Relaxed structures: Pbam Pb3O4(100) on Pm-3m SrTiO3(110)

2 cells of Pb3O4(100) on 3 of SrTiO3(110), with [001] along [1-11]; the film is strained by −1.7% and −3.3% in the plane and +1.4% along its normal. The learned potential PET-MAD placed the film on the substrate, for up to three pairs of terminations. DFT then relaxed up to 6 Å on each side of the interface, with the rest of the substrate held and the rest of the film rigid, and the same atoms of each slab alone.

The interface (119 O, 42 Pb, 21 Sr and 21 Ti atoms), relaxed in r2SCAN+rVV10:
203
Lattice="3.902 5.5182 0 -7.804 5.5182 0 0 0 56" pbc="T T F"
O -5.85 4.438 6.63
O -1.948 4.438 6.63
O 1.954 4.438 6.63
O 0.002 2.602 7.536
O -3.9 8.12 7.536
O 0.002 8.12 7.536
Sr 0.002 0.075 7.712
Ti -1.95 3.034 7.659
Ti 1.952 3.034 7.659
Sr -3.901 5.593 7.712
Sr 0.001 5.593 7.712
Ti -1.95 8.552 7.659
O -5.852 6.721 8.949
O -1.95 6.721 8.949
O 1.952 6.721 8.949
O -1.952 3.964 9.209
O 1.951 3.964 9.209
O -1.952 9.482 9.209
O -3.902 5.501 10.444
O 0 5.502 10.444
Ti -5.851 5.583 10.436
Ti -1.949 5.583 10.436
Ti 1.953 5.583 10.436
O -3.902 11.02 10.444
Sr -3.901 2.793 10.482
Sr 0.001 2.793 10.482
Sr -3.901 8.312 10.482
O -1.951 1.38 11.829
O -5.853 4.139 11.829
O -1.951 4.139 11.829
O 1.951 4.139 11.829
O -5.853 6.898 11.829
O -1.951 6.898 11.829
Sr 0 0 13.209
O -3.902 2.759 13.209
Ti -1.951 2.759 13.209
O 0 2.759 13.209
Ti 1.951 2.759 13.209
Sr -3.902 5.518 13.209
Sr 0 5.518 13.209
O -3.902 8.277 13.209
Ti -1.951 8.277 13.209
O -1.951 1.38 14.588
O -5.853 4.139 14.588
O -1.951 4.139 14.588
O 1.951 4.139 14.588
O -5.853 6.898 14.588
O -1.951 6.898 14.588
O 0 0 15.968
Sr -3.902 2.759 15.968
Sr 0 2.759 15.968
Ti -5.853 5.518 15.968
O -3.902 5.518 15.968
Ti -1.951 5.518 15.968
O 0 5.518 15.968
Ti 1.951 5.518 15.968
Sr -3.902 8.277 15.968
O -1.951 1.38 17.347
O -5.853 4.139 17.347
O -1.951 4.139 17.347
O 1.951 4.139 17.347
O -5.853 6.898 17.347
O -1.951 6.898 17.347
Sr 0 0 18.727
O -3.902 2.759 18.727
Ti -1.951 2.759 18.727
O 0 2.759 18.727
Ti 1.951 2.759 18.727
Sr -3.902 5.518 18.727
Sr 0 5.518 18.727
O -3.902 8.277 18.727
Ti -1.951 8.277 18.727
O 1.967 4.142 20.06
O -5.85 4.164 20.073
O -1.965 4.157 20.065
O -5.856 6.924 20.149
O -1.928 6.918 20.149
O 1.938 6.905 20.144
Sr 0.023 8.236 21.436
Sr -3.904 8.281 21.444
Sr -0.03 2.766 21.463
O -0.004 5.414 21.505
O -7.777 5.517 21.47
O -3.912 5.55 21.454
Ti -1.965 5.516 21.497
Ti 1.952 5.512 21.537
Ti -5.871 5.562 21.451
O -2.116 4.017 22.766
O 2.105 3.986 22.762
O -1.901 9.505 22.752
O 1.916 6.757 22.944
O -5.839 6.742 22.996
O -1.918 6.763 22.973
O -0.017 2.799 23.992
Sr -3.906 5.519 24.115
Sr -0.03 5.495 24.187
Ti -1.947 8.429 24.196
Ti 1.875 2.779 24.277
Ti -1.933 2.893 24.326
Sr 3.855 5.538 24.272
O -3.811 8.088 24.444
O -0.004 7.984 24.518
O 1.808 4.339 25.278
O -5.655 4.244 25.409
O -2.061 4.383 25.404
O -1.57 1.758 25.89
O -6.175 7.248 25.932
O 0.013 5.829 26.739
O -4.04 10.631 26.707
Pb 0.523 7.892 27.077
Pb 0.001 1.57 27.424
Pb 1.774 4.615 27.376
Pb -4.509 6.734 27.45
Pb -2.543 9.36 27.66
Pb -1.659 4.981 27.855
O 0.072 3.515 28.25
O -4.809 8.7 28.46
O -6.269 6.047 28.613
O 2.105 6.446 28.555
O -3.698 6.313 29.932
O -0.563 6.042 29.973
O -1.782 9.067 29.998
O -2.419 3.376 30.065
Pb 1.427 6.777 30.825
Pb -5.472 7.544 30.873
Pb -3.993 4.412 31.065
Pb -2.021 7.186 31.079
Pb -3.534 10.32 31.09
Pb -0.566 4.057 31.276
O -5.512 5.501 32.091
O -3.561 8.26 32.091
O -2.303 5.295 32.183
O -0.352 8.054 32.183
O 1.592 2.533 33.378
O 3.543 5.292 33.378
O -1.616 2.741 33.474
O 0.335 5.5 33.474
Pb -0.087 1.656 34.507
Pb 1.864 4.415 34.507
Pb -4.431 6.795 34.459
Pb -2.48 9.554 34.459
Pb -1.593 4.794 34.557
Pb 0.358 7.553 34.557
O -6.361 6.089 35.54
O -4.41 8.848 35.54
O 0.181 3.541 35.638
O 2.132 6.3 35.638
O -3.714 6.3 36.83
O -1.763 9.059 36.83
O -2.456 3.332 36.922
O -0.505 6.091 36.922
Pb -5.49 7.554 37.91
Pb -3.539 10.313 37.91
Pb -0.529 4.04 38.005
Pb -3.985 4.417 37.961
Pb 1.422 6.799 38.005
Pb -2.034 7.176 37.961
O -5.512 5.501 38.996
O -3.561 8.26 38.996
O -2.303 5.295 39.089
O -0.352 8.054 39.089
O 1.592 2.533 40.284
O 3.543 5.292 40.284
O -1.616 2.741 40.38
O 0.335 5.5 40.38
Pb -0.087 1.656 41.413
Pb 1.864 4.415 41.413
Pb -4.431 6.795 41.365
Pb -2.48 9.554 41.365
Pb -1.593 4.794 41.463
Pb 0.358 7.553 41.463
O -6.361 6.089 42.446
O -4.41 8.848 42.446
O 0.181 3.541 42.544
O 2.132 6.3 42.544
O -3.714 6.3 43.735
O -1.763 9.059 43.735
O -2.456 3.332 43.828
O -0.505 6.091 43.828
Pb -5.511 7.568 44.84
Pb -3.561 10.327 44.84
Pb -0.518 4.032 44.893
Pb -3.986 4.422 44.851
Pb 1.433 6.791 44.893
Pb -2.035 7.181 44.851
O -5.517 5.502 45.889
O -3.566 8.261 45.889
O -2.296 5.295 45.989
O -0.345 8.054 45.989
O 1.608 2.522 47.212
O 3.559 5.282 47.212
O -1.632 2.75 47.26
O 0.319 5.509 47.26
Pb -4.506 6.833 48.218
Pb -2.555 9.592 48.218
Pb -1.578 4.781 48.271
Pb 0.373 7.54 48.271
Pb -0.092 1.657 48.435
Pb 1.859 4.416 48.435
O -6.311 6.043 49.28
O -4.36 8.802 49.28
O 0.1 3.591 49.379
O 2.051 6.35 49.379

The strained slab of Pbam Pb3O4(100) alone (56 O and 42 Pb atoms), relaxed in r2SCAN+rVV10:
98
Lattice="3.902 5.5182 0 -7.804 5.5182 0 0 0 35.84" pbc="T T F"
O 1.684 2.482 6.505
O 3.635 5.241 6.506
O -1.64 2.763 6.613
O 0.311 5.522 6.613
Pb -0.062 1.647 7.471
Pb 1.889 4.406 7.471
Pb -4.442 6.815 7.575
Pb -2.49 9.574 7.575
Pb -1.501 4.733 7.679
Pb 0.45 7.492 7.679
O -6.316 6.071 8.612
O -4.365 8.83 8.612
O 0.185 3.541 8.691
O 2.136 6.301 8.691
O -3.708 6.298 9.891
O -1.757 9.057 9.891
O -2.434 3.328 10
O -0.483 6.087 10
Pb -3.967 4.412 11.021
Pb -2.017 7.172 11.021
Pb -5.474 7.551 10.973
Pb -3.523 10.31 10.973
Pb -0.5 4.03 11.067
Pb 1.451 6.789 11.067
O -2.287 5.293 12.143
O -5.497 5.5 12.05
O -0.336 8.052 12.143
O -3.546 8.259 12.05
O 1.608 2.531 13.338
O 3.559 5.29 13.338
O -1.601 2.74 13.434
O 0.35 5.499 13.434
Pb -4.416 6.794 14.419
Pb -2.465 9.553 14.419
Pb -0.071 1.655 14.467
Pb 1.88 4.414 14.467
Pb -1.577 4.792 14.517
Pb 0.374 7.551 14.517
O -6.345 6.088 15.5
O -4.394 8.847 15.5
O 0.197 3.539 15.598
O 2.147 6.298 15.598
O -3.699 6.299 16.789
O -1.748 9.058 16.789
O -2.44 3.33 16.882
O -0.489 6.089 16.882
Pb -3.97 4.415 17.92
Pb -2.019 7.175 17.92
Pb -5.475 7.553 17.869
Pb -3.524 10.312 17.869
Pb -0.513 4.038 17.964
Pb 1.438 6.797 17.964
O -2.287 5.293 19.049
O -5.497 5.5 18.956
O -0.336 8.052 19.049
O -3.546 8.259 18.956
O 1.608 2.531 20.244
O 3.559 5.29 20.244
O -1.601 2.74 20.34
O 0.35 5.499 20.34
Pb -4.416 6.794 21.324
Pb -2.465 9.553 21.324
Pb -0.071 1.655 21.373
Pb 1.88 4.414 21.373
Pb -1.577 4.792 21.423
Pb 0.374 7.551 21.423
O -6.345 6.088 22.406
O -4.394 8.847 22.406
O 0.197 3.539 22.503
O 2.147 6.298 22.503
O -3.699 6.299 23.695
O -1.748 9.058 23.695
O -2.44 3.33 23.788
O -0.489 6.089 23.788
Pb -3.971 4.421 24.811
Pb -2.02 7.18 24.811
Pb -5.496 7.567 24.8
Pb -3.545 10.326 24.8
Pb -0.503 4.03 24.852
Pb 1.448 6.79 24.852
O -5.501 5.5 25.849
O -3.55 8.26 25.849
O -2.281 5.293 25.949
O -0.33 8.053 25.949
O 1.623 2.521 27.171
O -1.617 2.749 27.22
O 3.574 5.28 27.171
O 0.334 5.508 27.22
Pb -1.562 4.78 28.231
Pb -4.491 6.831 28.178
Pb 0.389 7.539 28.231
Pb -2.54 9.59 28.178
Pb -0.077 1.655 28.395
Pb 1.874 4.414 28.395
O -6.295 6.042 29.24
O -4.345 8.801 29.24
O 0.116 3.59 29.339
O 2.067 6.349 29.339
